Computed properties of Sc2Ni2S7 (Fd-3m)

This crystal was built from Sc2Ni2O7 (Fd-3m; itself a constructed crystal) by replacing O by S.

The geometry is from r2SCAN (VASP, 520 eV cutoff) under symmetry constraints. Single-point runs followed with MGGAC (VASP). Values from PBEsol (GPAW) and the machine-learned potential PET-OMAD-S follow a separate relaxation.

Computing times, on virtual CPUs of a shared Intel Xeon server
Method | k-points | One run
r2SCAN (VASP) | 5×5×5 | not given
r2SCAN (GPAW) | 5×5×5 | 2 h on 8 CPUs
PBEsol (GPAW) | 5×5×5 | 11 min on 8 CPUs
MGGAC (VASP) | 5×5×5 | not given
HSE06 (VASP) | 3×3×3 | not given
PET-OMAD-S | n/a | under 1 s on 1 CPU
PBEsol+DMFT (w2dynamics) | 6×6×6 | not given
One run is the wall time to compute the 22-atom cell from scratch, at fixed geometry with those k-points, plus any analysis of its bands, orbitals and charges, which differs between methods. DMFT's k-points and times are for primitive cells, which can have fewer atoms, and one run covers its bands and all the iterations of its loop.

The properties listed below are for a state with no moment on Ni. The formation energy's elemental references include the S8 molecule. MGGAC is a meta-GGA whose exchange comes from a model hole and depends on the kinetic energy density alone. The density of states is a broadened average over interpolated bands, and can be 20% or more from the value at the Fermi level itself.

Cubic, Fd-3m (No. 227, origin choice 1), with a = 11.542 Å
S 8b (0, 0, 1/2), 48f (0, 0, 0.2108)
Sc 16d (0.1250, 0.1250, 0.6250)
Ni 16c (0.1250, 0.1250, 0.1250)

Property | Method and value
Formation energy (eV/atom) | r2SCAN gives −1.047, PBEsol gives −0.994
Volume per atom (Å³) | r2SCAN gives 17.47, PBEsol gives 16.90, PET-OMAD-S gives 16.90
Bulk modulus (GPa) | PET-OMAD-S gives 107
Density of states within 0.4 eV of E_F (states/eV per atom) | r2SCAN gives 0.33, PBEsol gives 0.36, MGGAC gives 0.27

It has no band gap in r2SCAN, and the states at the Fermi level are mainly S p and Ni d. Dynamical mean-field theory (PBEsol+DMFT in w2dynamics; U = 8.9 eV and J = 0.93 eV on Ni d; a static U of 3 eV on S p) describes the paramagnet at 600 K. Such results depend on U and J, and some true Mott insulators stay metals. The paramagnet is a Fermi liquid. It has a mass enhancement of 1.1 and no large unscreened d moment.

At 0 K, PET-OMAD-S finds no imaginary vibration at the zone centre.